Relaxed surfaces of LiGeTe2 (P-1)

Miller indices refer to the conventional cell with roughly a = 7.4 Å, b = 9.2 Å, c = 11.5 Å, alpha = 75.8°, beta = 77.1°, gamma = 70.7°. A slab's termination, or an adsorbate's site, needn't be the most stable one. Unless it was free, the lattice is the bulk crystal's, which may come from another functional.

A (12-1) slab (18 Ge, 18 Li and 36 Te atoms), relaxed in r2SCAN with the first 30 atoms held:
72
Lattice="14.5366 0 0 -6.6851 13.3977 0 0 0 24.994" pbc="T T F"
Li -2.036 4.748 10.497
Ge 1.278 10.4 10.515
Li 1.63 6.622 10.639
Li 8.634 2.536 10.743
Li 5.291 9.235 10.743
Li -5.584 11.847 10.847
Li 4.767 0.323 10.988
Ge 9.305 8.07 10.97
Ge 2.298 12.442 11.377
Ge 1.322 2.714 11.952
Te -3.196 7.043 12.282
Te 7.522 4.943 12.378
Te 11.157 2.713 12.509
Te 3.984 7.07 12.465
Te 0.128 9.192 12.545
Te 7.796 9.443 12.459
Te 7.381 0.538 12.633
Te 0.209 4.895 12.589
Te -3.115 11.563 12.639
Te 4.553 11.813 12.553
Te 3.843 2.665 12.72
Te 0.025 0.565 12.816
Ge 10.044 4.893 13.146
Ge 2.382 8.563 13.721
Li 6.598 7.284 14.11
Ge -4.625 12.936 14.128
Li -4.272 9.158 14.251
Li 2.731 5.072 14.355
Li -0.611 11.771 14.355
Li 9.735 0.986 14.459
Ge 0.385 4.837 7.339
Ge 7.673 9.226 7.631
Li 0.301 9.074 7.901
Li 0 0.105 8.048
Ge 7.198 0.254 8.096
Li -3.379 6.779 8.126
Li 4.081 11.254 8.224
Te -0.891 2.698 8.637
Te 2.774 4.573 8.725
Te -0.781 6.797 8.739
Te 9.832 4.534 8.841
Te 6.28 7.13 8.805
Te 2.546 0.178 8.947
Te -4.388 9.273 8.858
Te 6.606 11.298 8.947
Te 2.819 8.992 9.034
Te 9.709 0.202 9.149
Te -0.718 11.375 9.151
Ge 1.561 2.446 9.53
Te 6.213 2.136 9.571
Ge 8.243 6.071 10.076
Ge 3.497 10.551 14.562
Li -0.337 3.037 14.695
Ge 3.193 1.522 15.022
Ge 9.81 5.068 15.622
Te 5.576 9.682 15.858
Te 1.953 7.417 16.056
Te -2.019 9.504 16.086
Te 2.07 12.044 16.105
Te 5.155 0.348 16.233
Te -5.474 11.65 16.191
Te 1.982 3.271 16.379
Te 5.914 5.601 16.365
Te 8.951 2.758 16.596
Te -2.272 5.014 16.613
Te 8.34 6.987 16.608
Li 0.568 9.725 16.776
Te 13.122 0.71 16.899
Ge 11.52 2.584 16.882
Li 4.658 12.017 17.081
Ge -2.968 11.637 17.349
Ge 4.359 7.715 17.366

A (110) slab (12 Ge, 12 Li and 24 Te atoms), relaxed in r2SCAN with the first 19 atoms held:
48
Lattice="9.6968 0 0 0.7979 11.4458 0 0 0 27.8231" pbc="T T F"
Te 1.288 8.585 11.368
Te 7.366 7.108 12.042
Li 8.97 2.153 12.074
Ge 5.333 8.778 12.06
Te 2.27 1.451 12.408
Ge 5.971 4.982 12.803
Li 5.163 0.936 13.072
Te 3.453 5.619 13.253
Te 8.753 11.183 13.469
Li 1.979 10.463 13.912
Te 4.903 9.744 14.354
Te 9.405 3.862 14.57
Li 7.694 8.544 14.751
Ge 6.887 4.499 15.02
Te 0.891 8.03 15.415
Li 3.887 7.327 15.749
Ge 7.524 0.703 15.764
Te 5.492 2.373 15.781
Te 1.872 0.895 16.455
Te 1.771 9.259 7.061
Te 9.282 4.813 8.243
Te 2.953 2.064 8.319
Li 1.64 6.83 8.279
Ge 0.498 2.584 8.698
Te 4.079 5.975 9.137
Ge 1.767 10.218 9.326
Te 8.725 0.683 9.478
Li 6.77 5.302 9.697
Te 5.884 10.455 10.109
Ge 2.774 0.21 10.224
Li 3.536 3.663 10.855
Te 6.313 3.013 11.211
Ge 3.57 7.301 11.24
Te 6.628 6.511 16.506
Ge 9.293 2.161 16.553
Li 0.497 5.79 17.32
Ge 10.113 9.15 17.66
Te 7.798 10.474 17.703
Li 5.761 4.308 18.005
Te 3.036 4.78 18.02
Te 4.148 8.823 18.296
Ge 2.26 10.567 18.426
Te 8.561 3.372 18.677
Li 1.639 2.681 19.187
Te 9.875 7.484 19.584
Li 8.385 0.77 19.652
Ge 2.878 6.828 19.79
Te 1.181 0.296 20.635

A (110) slab (18 Ge, 18 Li and 36 Te atoms), relaxed in r2SCAN with the first 21 atoms held:
72
Lattice="9.6968 0 0 0.7979 11.4458 0 0 0 34.1624" pbc="T T F"
Te 9.405 3.862 14.57
Li 7.694 8.544 14.751
Ge 6.887 4.499 15.02
Te 0.891 8.03 15.415
Li 3.887 7.327 15.749
Ge 7.524 0.703 15.764
Te 5.492 2.373 15.781
Te 1.872 0.895 16.455
Ge 9.288 2.176 16.583
Te 6.703 6.456 16.612
Li 9.654 5.688 17.081
Te 2.908 4.921 17.55
Ge 10.02 9.2 17.579
Te 7.739 10.481 17.708
Li 5.724 4.05 18.414
Te 4.119 9.004 18.381
Ge 2.087 10.674 18.399
Te 8.72 3.347 18.748
Ge 2.724 6.878 19.142
Li 1.917 2.832 19.412
Te 9.903 7.515 19.593
Te 1.671 9.223 7.005
Te 2.885 2.043 8.165
Te 9.226 4.801 8.185
Li 1.594 6.79 8.214
Ge 0.459 2.589 8.685
Te 4.04 5.954 9.092
Ge 1.704 10.216 9.254
Te 8.688 0.688 9.475
Li 6.735 5.239 9.66
Te 5.857 10.481 10.018
Ge 2.731 0.218 10.094
Li 3.594 3.635 10.75
Ge 3.53 7.297 11.186
Te 6.349 3.019 11.283
Te 1.268 8.621 11.331
Te 7.335 7.111 11.921
Ge 5.303 8.798 11.946
Te 2.246 1.539 12.232
Li 9.003 1.952 12.31
Ge 5.967 5.025 12.826
Li 5.157 0.86 13.069
Te 3.439 5.642 13.233
Te 8.734 11.115 13.471
Li 1.952 10.443 14.042
Te 4.874 9.753 14.246
Te 4.751 1.612 19.819
Li 7.651 0.87 20.467
Te 0.886 0.218 20.672
Te 6.186 5.78 20.873
Li 4.549 10.465 21.108
Ge 3.673 6.421 21.34
Te 7.39 9.909 21.854
Ge 4.268 2.603 22.099
Te 2.24 4.288 22.068
Li 10.132 9.031 22.606
Te 8.31 2.786 22.814
Te 3.395 8.424 22.845
Ge 6.038 4.084 22.861
Li 6.825 7.684 23.77
Te 3.757 0.96 24.072
Ge 6.86 11.069 24.071
Li 2.5 6.212 24.3
Te 9.465 6.75 24.4
Ge 7.897 1.057 24.831
Te 0.912 10.781 24.817
Te 5.302 5.3 24.991
Li 8.058 4.615 25.51
Li 5.118 2.723 26.004
Te 6.613 9.429 26.017
Ge 9.303 8.757 26.242
Te 7.6 2.276 27.015

A (1-10) slab (18 Ge, 18 Li and 36 Te atoms), relaxed in r2SCAN with the first 41 atoms held:
72
Lattice="11.4736 0 0 -4.0058 13.0133 0 0 0 30.7395" pbc="T T F"
Li 1.234 2.62 11.361
Te 2.923 0.03 11.842
Te 6.733 6.146 11.782
Ge 4.012 9.281 12.093
Li 0.373 10.352 12.23
Te 10.238 1.047 12.556
Ge 7.754 10.208 12.802
Te 6.151 2.284 13.042
Li 4.23 4.888 13.014
Te 2.308 7.492 12.985
Ge -3.301 12.581 13.225
Te -1.779 8.729 13.471
Li 4.081 12.437 13.797
Ge 4.447 0.495 13.935
Te 1.727 3.63 14.246
Te 5.536 9.746 14.185
Li 7.225 7.156 14.667
Te 8.96 4.654 14.922
Te 1.375 11.385 14.935
Ge 2.855 1.667 15.364
Li 10.799 2.18 15.37
Ge 7.27 2.692 15.375
Te 4.744 5.987 15.804
Te -2.841 12.719 15.817
Li -1.106 10.217 16.073
Te 8.398 0.729 16.494
Te 0.583 7.626 16.555
Ge 5.678 3.864 16.805
Li 2.039 4.935 16.943
Te 7.898 8.644 17.268
Ge 9.42 4.791 17.514
Te 3.974 2.075 17.697
Li 1.89 12.485 17.726
Te 3.811 9.881 17.755
Ge -1.635 7.165 17.938
Te -0.114 3.312 18.184
Li 5.746 7.02 18.509
Ge 2.107 8.092 18.647
Te 7.202 4.33 18.897
Te -0.613 11.227 18.958
Li 8.891 1.739 19.379
Te 1.153 5.308 7.106
Te 8.347 5.896 7.485
Te 4.579 7.499 8.258
Ge -0.901 6.069 8.524
Ge 2.785 5.757 9.077
Li 6.239 5.139 9.233
Te -0.194 8.554 9.346
Te 3.731 3.694 10.166
Te 7.256 10.073 10.205
Ge 5.564 8.082 10.609
Ge 1.304 6.897 10.67
Li 5.401 12.21 10.657
Te -0.522 5.056 11.02
Te 2.873 11.266 11.011
Li 9.182 7.414 11.081
Te 6.628 12.378 19.318
Te 3.122 5.995 19.714
Ge 5.05 10.47 20.033
Ge 0.561 9.296 20.114
Li 0.587 5.113 20.156
Te 6.472 0.651 20.493
Te -1.139 7.303 20.529
Li -3.094 10.648 20.809
Te 6.291 8.494 21.046
Li -0.155 12.752 21.317
Ge 3.554 11.636 21.585
Li 3.795 7.805 21.817
Ge 11.024 0.462 22.011
Te 1.773 9.769 22.384
Te -2.329 12.252 22.891
Te 5.183 12.006 23.487

A (1-10) slab (30 Ge, 30 Li and 60 Te atoms), relaxed in r2SCAN with the first 41 atoms held:
120
Lattice="11.4736 0 0 -4.0058 13.0133 0 0 0 40.164" pbc="T T F"
Li -1.106 10.217 16.073
Te 8.398 0.729 16.494
Te 0.583 7.626 16.555
Ge 5.678 3.864 16.805
Li 2.039 4.935 16.943
Te 7.898 8.644 17.268
Ge 9.42 4.791 17.514
Te 3.974 2.075 17.697
Li 1.89 12.485 17.726
Te 3.811 9.881 17.755
Ge -1.635 7.165 17.938
Te -0.114 3.312 18.184
Li 5.746 7.02 18.509
Ge 2.107 8.092 18.647
Te 7.202 4.33 18.897
Te -0.613 11.227 18.958
Li 8.891 1.739 19.379
Te 3.041 5.968 19.648
Te 6.62 12.25 19.634
Ge 0.515 9.264 20.077
Li 8.459 9.776 20.082
Ge 4.93 10.288 20.087
Te 6.41 0.57 20.516
Te -1.175 7.302 20.53
Li 0.56 4.8 20.785
Te 6.058 8.326 21.206
Te 2.248 2.209 21.267
Ge 3.338 11.46 21.517
Li -0.301 12.532 21.655
Te 9.564 3.227 21.98
Ge 7.08 12.388 22.226
Li 3.555 7.068 22.438
Te 1.634 9.671 22.409
Te 5.477 4.464 22.467
Ge 0.03 1.748 22.65
Te -2.454 10.908 22.896
Li 7.412 1.603 23.221
Ge 3.773 2.675 23.359
Te 4.862 11.926 23.609
Te 1.052 5.81 23.67
Li 6.551 9.336 24.091
Te 1.239 5.133 7.114
Te 8.48 5.124 7.444
Te 4.673 7.406 8.209
Ge -0.873 5.725 8.535
Ge 2.845 5.716 9.062
Li 6.381 5.074 9.301
Te -0.423 8.27 9.329
Te 3.887 3.7 10.18
Te 7.227 10.072 10.161
Ge 1.281 6.796 10.636
Ge 5.602 8.038 10.562
Li 5.296 12.143 10.61
Te 2.764 11.145 10.923
Te -0.382 4.824 11.057
Li -2.11 7.144 11.35
Li 1.602 2.702 11.555
Te -1.075 13.001 11.818
Te 6.785 6.189 11.866
Ge 3.951 9.181 11.979
Te 10.238 0.993 12.411
Li 0.443 10.395 12.541
Ge 7.73 10.189 12.746
Te 6.213 2.272 12.988
Li 4.284 4.816 12.952
Te 2.269 7.422 12.956
Ge -3.303 12.554 13.175
Te -1.749 8.808 13.523
Ge 4.473 0.52 13.901
Li 4.056 12.44 13.877
Te 5.481 9.743 14.076
Te 1.696 3.622 14.247
Li 7.179 7.15 14.799
Te 8.972 4.653 14.915
Te 1.408 11.43 14.974
Ge 2.869 1.663 15.355
Ge 7.273 2.696 15.36
Li -0.668 2.192 15.507
Te 4.716 5.966 15.775
Te -2.852 12.717 15.763
Te 4.713 0.554 24.347
Te 8.271 6.831 24.392
Ge 2.174 3.838 24.8
Li 10.097 4.362 24.76
Ge 6.563 4.877 24.818
Te 0.468 1.892 25.245
Te 4.045 8.169 25.236
Li -1.779 12.364 25.49
Te 7.738 2.895 25.857
Te -0.053 9.731 26.029
Ge 4.967 6.049 26.257
Li 1.382 7.049 26.331
Te 7.256 10.841 26.57
Ge 8.687 7.024 26.993
Te 3.243 4.276 27.15
Te 3.177 12.069 27.175
Li 5.293 1.587 27.331
Ge -2.323 9.4 27.378
Te -0.897 5.483 27.737
Li 5.21 9.356 27.968
Ge 1.487 10.31 28.078
Te 2.765 0.32 28.306
Te 6.474 6.54 28.346
Li 8.124 3.673 28.555
Te 10.013 1.531 28.87
Te 2.478 8.209 29.157
Ge -0.08 11.457 29.55
Ge 4.408 12.614 29.476
Li -0.078 7.351 29.562
Te 5.81 2.786 29.983
Te -1.825 9.53 29.976
Li -3.647 12.635 30.07
Te 5.654 10.653 30.504
Li 3.228 1.711 30.741
Ge 6.916 0.751 31.035
Li 3.138 9.957 31.253
Ge 10.516 2.338 31.571
Te 1.106 11.937 31.839
Te 1.121 0.979 32.345
Te 8.509 1.084 32.985

A (210) slab (18 Ge, 18 Li and 36 Te atoms), relaxed in r2SCAN with the first 32 atoms held:
72
Lattice="11.4736 0 0 -3.0144 17.1878 0 0 0 27.1649" pbc="T T F"
Te 1.492 2.628 11.293
Li 9.752 6.925 11.387
Te 5.639 11.641 11.425
Te 5.732 1.49 11.75
Te -1.409 9.886 11.847
Li 6.044 4.451 12.21
Te 7.143 16.923 12.172
Te 2.831 8.747 12.304
Ge 1.952 4.839 12.654
Li -0.917 12.833 12.657
Te 7.047 7.263 12.899
Te -0.244 15.819 12.913
Ge 9.684 3.728 13.013
Ge -0.197 1.885 13.164
Te 3.914 14.653 13.344
Li 3.332 1.59 13.582
Li 7.561 10.183 13.582
Te -0.266 5.714 13.82
Ge 6.86 1.294 14.001
Ge 5.439 16.639 14.152
Te 3.892 4.548 14.252
Te 8.076 13.104 14.266
Li 4.565 7.534 14.508
Ge 1.696 15.528 14.511
Te 0.818 11.62 14.861
Te 7.98 3.444 14.992
Li -2.396 15.916 14.954
Te 5.058 10.481 15.318
Te 0.931 1.689 15.415
Te 9.483 8.726 15.74
Li 5.37 13.442 15.778
Te 5.171 0.551 15.872
Te 5.661 11.738 7.38
Te -0.78 10.694 7.702
Te 3.763 9.76 8.033
Ge -0.369 13.308 8.398
Te 8.007 7.695 8.665
Te 0.535 6.874 9.29
Li 3.678 12.331 9.329
Ge 7.359 11.765 9.438
Ge 9.027 9.958 9.512
Li -0.19 4.319 9.723
Te 8.741 13.901 9.727
Te 4.618 5.547 9.816
Li 0.785 10.28 10.125
Ge 6.2 7.512 10.53
Ge 4.639 9.412 10.517
Te 1.378 13.017 10.482
Te 8.726 4.113 10.643
Li 8.296 1.425 10.818
Ge 2.422 6.517 10.925
Li 1.993 15.6 11.333
Li 1.656 4.767 15.832
Ge 1.227 13.85 16.24
Li 9.84 1.754 16.347
Te 6.396 16.254 16.522
Ge -0.991 10.955 16.648
Ge 8.922 12.855 16.635
Te 2.271 7.35 16.683
Li 2.864 10.087 17.04
Te -0.969 14.82 17.349
Te 6.382 6.466 17.438
Li 3.839 16.048 17.441
Ge 7.764 8.602 17.727
Ge 6.095 10.409 17.653
Li -0.03 8.036 17.836
Te 3.113 13.493 17.875
Te 7.115 12.672 18.5
Ge 4.018 7.059 18.767
Te -0.114 10.607 19.131
Te 4.428 9.673 19.463
Te 9.461 8.629 19.784

A (210) slab (30 Ge, 30 Li and 60 Te atoms), relaxed in r2SCAN with the first 32 atoms held:
120
Lattice="11.4736 0 0 -3.0144 17.1878 0 0 0 34.3004" pbc="T T F"
Te 0.818 11.62 14.861
Te 7.98 3.444 14.992
Li -2.396 15.916 14.954
Te 5.058 10.481 15.318
Te 0.931 1.689 15.415
Te 9.483 8.726 15.74
Li 5.37 13.442 15.778
Te 5.171 0.551 15.872
Li 1.423 4.636 16.225
Ge 1.278 13.83 16.222
Te 2.096 7.622 16.481
Te 6.372 16.254 16.467
Ge 9.009 12.719 16.581
Ge -0.872 10.877 16.732
Te 6.254 6.457 16.912
Li 9.901 1.987 17.15
Li 2.657 10.581 17.15
Te -0.94 14.705 17.388
Ge 6.186 10.285 17.568
Ge 7.779 8.442 17.719
Te 10.416 4.907 17.833
Te 3.218 13.539 17.819
Ge 4.036 7.332 18.078
Li 3.891 16.525 18.075
Te 3.158 3.423 18.428
Li -0.056 7.72 18.522
Te 7.305 12.435 18.56
Te 7.398 2.285 18.885
Te 0.256 10.68 18.983
Te 0.349 0.53 19.308
Li 7.71 5.245 19.346
Te 4.496 9.542 19.44
Te 5.928 12.06 7.482
Te -0.564 10.69 7.775
Te 4.144 9.98 7.987
Ge -0.193 13.334 8.402
Te 8.177 7.713 8.704
Te 0.613 6.732 9.145
Ge 9.193 9.976 9.538
Ge 7.565 11.819 9.547
Li 3.922 12.459 9.476
Li -0.174 4.224 9.738
Te 4.781 5.623 9.721
Te 8.974 13.928 9.845
Li 0.905 10.407 10.285
Ge 4.892 9.471 10.477
Te 1.542 13.124 10.485
Te 8.743 4.068 10.646
Ge 6.376 7.517 10.58
Ge 2.524 6.498 10.768
Li 8.297 1.382 10.853
Li 9.979 7.069 11.194
Te 1.585 2.626 11.268
Li 1.983 15.738 11.416
Te 5.888 11.617 11.58
Te 5.711 1.424 11.738
Te -1.343 9.943 11.917
Te 2.889 8.811 12.003
Te 7.189 16.855 12.148
Li 6.022 4.515 12.229
Li -0.935 12.944 12.353
Ge 2.048 4.89 12.577
Ge 9.723 3.76 13.013
Te 7.15 7.215 12.967
Te -0.324 15.877 12.961
Ge -0.163 1.887 13.131
Te 3.893 14.624 13.341
Li 3.316 1.627 13.729
Te -0.196 5.788 13.692
Li 7.661 10.158 13.706
Ge 6.879 1.271 14.017
Ge 5.448 16.599 14.14
Te 3.931 4.554 14.241
Te 8.074 13.133 14.255
Li 4.617 7.568 14.546
Ge 1.662 15.529 14.523
Ge 3.652 5.632 19.778
Li 0.698 13.594 19.754
Te 8.714 8.029 20.046
Te 1.383 16.607 20.059
Ge -0.133 4.563 20.16
Ge 1.449 2.702 20.283
Li 5.012 2.347 20.572
Li 9.127 11.004 20.594
Te 5.511 15.374 20.608
Te 1.421 6.538 20.96
Ge 8.491 2.086 21.17
Ge 10.08 0.214 21.288
Te 5.639 5.285 21.34
Te -1.836 13.946 21.334
Ge 3.266 16.272 21.723
Li 6.25 8.217 21.948
Li -0.708 16.646 22.071
Te 9.599 4.307 22.152
Te 2.425 12.351 22.298
Te 6.657 11.219 22.384
Te 2.618 2.55 22.562
Te -0.574 9.545 22.721
Li 3.331 5.424 22.884
Te 6.744 1.347 23.032
Li 6.809 14.093 23.107
Li 0.032 2.592 23.447
Ge 2.791 14.663 23.532
Ge -1.062 13.645 23.721
Te 8.045 17.093 23.654
Te 3.772 8.038 23.816
Ge 0.422 11.69 23.824
Li 4.409 10.755 24.016
Te 7.814 7.233 24.456
Te 0.533 15.539 24.579
Li 5.489 16.938 24.563
Li 1.392 8.703 24.824
Ge 9.223 9.342 24.753
Ge 7.595 11.185 24.762
Te 4.701 14.43 25.156
Te 8.611 13.449 25.596
Ge 5.507 7.828 25.899
Te 1.17 11.181 26.313
Te 5.878 10.471 26.525
Te -0.613 9.102 26.818

A (12-1) slab (36 Ge, 36 Li and 72 Te atoms), relaxed in r2SCAN with the first 60 atoms held:
144
Lattice="14.973 0 0 -1.9924 26.0144 0 0 0 25.0979" pbc="T T F"
Li 11.648 12.709 10.497
Li 3.165 25.716 10.497
Li 11.688 8.592 10.639
Li 3.205 21.599 10.639
Li 4.904 4.149 10.743
Li 12.391 4.149 10.743
Li 3.908 17.157 10.743
Li 11.395 17.157 10.743
Li 4.612 12.714 10.847
Li 11.102 25.722 10.847
Ge 9.556 1.078 10.97
Li 4.651 8.597 10.988
Ge 1.074 14.085 10.97
Li 11.141 21.604 10.988
Ge 1.624 5.396 11.377
Ge 8.114 18.403 11.377
Ge 8.329 10.613 11.952
Ge -0.154 23.62 11.952
Te -0.754 12.723 12.282
Te 5.736 25.73 12.282
Te 7.554 4.07 12.378
Te -0.928 17.077 12.378
Te 3.936 1.813 12.509
Te 11.459 1.816 12.459
Te 11.037 6.286 12.465
Te -0.315 8.789 12.545
Te 2.976 14.823 12.459
Te 10.427 14.82 12.509
Te 2.555 19.293 12.465
Te 6.176 21.796 12.545
Te 0.055 3.659 12.553
Te 3.676 6.162 12.633
Te 3.254 10.632 12.639
Te 10.777 10.635 12.589
Te 6.546 16.666 12.553
Te 10.166 19.169 12.633
Te 2.294 23.642 12.589
Te 9.745 23.64 12.639
Te 7.159 8.378 12.72
Te -1.324 21.386 12.72
Te 6.985 12.733 12.816
Te -1.498 25.74 12.816
Ge 6.385 1.835 13.146
Ge 12.875 14.842 13.146
Ge 13.089 7.053 13.721
Ge 4.607 20.06 13.721
Li 10.062 3.851 14.11
Ge 5.157 11.37 14.128
Li 1.58 16.858 14.11
Ge 11.647 24.377 14.128
Li 1.619 12.741 14.251
Li 8.11 25.748 14.251
Li 2.322 8.299 14.355
Li 9.809 8.299 14.355
Li 1.326 21.306 14.355
Li 8.813 21.306 14.355
Li 3.026 3.856 14.459
Li 9.516 16.864 14.459
Li 9.556 12.747 14.601
Li 1.073 25.754 14.601
Ge 11.349 2.028 7.768
Ge 2.866 15.035 7.768
Ge 3.707 6.787 7.936
Ge 10.197 19.795 7.936
Li -0.399 8.793 7.953
Ge 10.667 10.129 7.972
Li 6.514 12.961 7.967
Li 6.092 21.8 7.953
Ge 2.185 23.136 7.972
Li -1.968 25.968 7.967
Li -0.079 4.499 8.177
Li 6.411 17.506 8.177
Te 8.453 8.136 8.442
Te -0.03 21.143 8.442
Te 9.279 12.327 8.524
Te 0.796 25.334 8.524
Te 12.989 10.886 8.58
Te 4.506 23.893 8.58
Te 10.072 4.193 8.826
Te 1.589 17.201 8.826
Te 6.104 2.232 8.888
Te 13.782 2.178 8.862
Te 1.876 12.792 8.905
Te 5.3 15.186 8.862
Te 12.594 15.24 8.888
Te 8.366 25.799 8.905
Te 13.338 6.585 9.001
Te 5.281 10.793 8.962
Te 4.855 19.592 9.001
Te 11.772 23.801 8.962
Te 2.564 4.524 9.054
Te 9.054 17.531 9.054
Te 2.108 8.695 9.232
Te 8.598 21.702 9.232
Te 6.069 6.732 9.407
Te 12.559 19.739 9.407
Ge 7.723 10.436 9.533
Ge -0.76 23.443 9.533
Ge 8.199 2.898 10.081
Ge -0.284 15.905 10.081
Ge 0.341 7.269 10.514
Ge 6.831 20.276 10.514
Ge 14.418 5.208 14.572
Ge 5.935 18.215 14.572
Ge 6.434 9.484 15.007
Ge 12.924 22.492 15.007
Ge 6.564 2.017 15.603
Ge 13.054 15.024 15.603
Te 12.761 3.676 15.847
Te 4.278 16.683 15.847
Te 12.183 7.961 16.019
Te 3.7 20.969 16.019
Te 1.342 6.008 16.108
Te 0.948 10.609 16.064
Te 7.832 19.015 16.108
Te 7.438 23.617 16.064
Te 4.565 8.219 16.268
Te 8.52 10.08 16.322
Te 4.437 12.619 16.28
Te 11.055 21.226 16.268
Te 0.038 23.087 16.322
Te 10.927 25.626 16.28
Te 1.696 1.664 16.37
Te 5.144 4.008 16.392
Te 8.975 5.158 16.429
Te 8.186 14.671 16.37
Te 11.634 17.015 16.392
Te 0.492 18.166 16.429
Te 9.02 2.373 16.523
Te 0.538 15.38 16.523
Te 11.956 12.91 16.564
Te 3.473 25.917 16.564
Li -0.141 8.258 16.749
Li 6.349 21.265 16.749
Li 7.126 12.304 17.029
Li -1.356 25.312 17.029
Li 0.241 3.724 17.18
Li 6.731 16.732 17.18
Ge 3.239 10.404 17.302
Ge 9.729 23.411 17.302
Ge 11.531 5.619 17.36
Ge 3.049 18.627 17.36
Ge 3.962 1.895 17.726
Ge 10.452 14.903 17.726

A (21-1) slab (24 Ge, 24 Li and 48 Te atoms), relaxed in r2SCAN with the first 45 atoms held:
96
Lattice="14.4982 0 0 -6.0841 15.2876 0 0 0 28.6196" pbc="T T F"
Te 3.324 3.332 11.507
Te 0.958 7.196 11.699
Li 5.984 4.832 11.754
Te 8.166 6.898 11.966
Ge 3.524 7.716 11.956
Ge 7.739 0.796 12.056
Ge 3.443 10.146 12.162
Te -1.522 10.691 12.379
Li 10.56 8.797 12.465
Te 5.854 11.016 12.7
Li 0.895 12.577 12.723
Te -4.064 14.137 12.745
Li 11.813 1.069 12.981
Te 3.312 14.462 13.066
Ge -1.653 15.007 13.283
Ge 0.136 9.07 13.39
Ge 4.35 2.15 13.49
Te -0.291 2.968 13.479
Te 6.916 2.67 13.746
Li 1.89 5.034 13.691
Te 4.551 6.534 13.938
Te 11.642 6.495 14.158
Li 6.913 8.416 14.31
Te 2.184 10.336 14.461
Te 9.276 10.298 14.681
Li -2.562 11.798 14.929
Te 6.91 14.162 14.873
Te -0.381 13.864 15.141
Ge -5.022 14.682 15.13
Ge -0.808 7.762 15.23
Ge 0.981 1.824 15.336
Li 8.098 0.475 15.639
Te 10.514 2.37 15.554
Te 3.392 2.694 15.874
Li -1.567 4.255 15.897
Te 7.972 5.816 15.92
Te 0.85 6.14 16.241
Li 3.266 8.035 16.155
Ge 10.383 6.686 16.458
Ge 12.172 0.748 16.564
Ge 10.302 9.116 16.664
Te 5.66 9.934 16.653
Te -1.63 9.636 16.921
Li 7.842 12 16.865
Te -3.996 13.5 17.113
Te 8.1 7.871 7.803
Te 11.318 5.861 7.944
Ge 10.179 9.582 8.258
Te 5.733 11.838 8.416
Te 9.868 0.521 8.496
Ge 12.894 3.862 8.506
Te 7.024 3.734 9.132
Te 0.685 4.329 9.141
Li 7.958 13.114 9.119
Ge 11.943 1.737 9.496
Li 8.993 5.717 9.564
Te 4.492 7.025 9.632
Te -2.534 7.95 9.724
Li 5.029 2.055 9.865
Ge 6.866 8.043 10.07
Ge 8.648 2.117 10.194
Li 0.024 9.479 10.213
Ge 6.765 10.486 10.279
Li 4.176 13.335 10.345
Te 2.116 11.325 10.353
Te 13.685 0.186 10.475
Te 9.34 10.989 10.478
Te -0.4 14.827 10.95
Li 0.888 2.208 11.085
Te 10.755 3.224 11.352
Te 3.079 13.504 17.344
Li -1.51 14.903 17.461
Te -0.273 2.07 17.62
Te 6.566 1.438 18.066
Te 4.398 5.853 18.19
Li 9.101 2.951 18.273
Te 11.735 5.613 18.338
Ge 6.947 6.381 18.299
Li -0.54 7.444 18.397
Ge 5.137 14.712 18.413
Ge 6.866 8.806 18.578
Te -0.795 12.562 18.747
Li -5.726 14.791 18.746
Te 1.868 9.082 18.945
Te 9.338 9.656 19.05
Li 4.479 11.279 19.058
Li 5.821 3.657 19.442
Te 6.817 13.083 19.408
Ge 1.846 14.849 19.352
Li 9.943 6.961 19.922
Te 10.152 1.014 20.132
Te 8.024 5.055 20.201
Ge 3.554 7.399 20.374
Te 5.671 9.068 20.816
Te 2.246 11.018 20.944
Ge 0.559 13.112 20.859
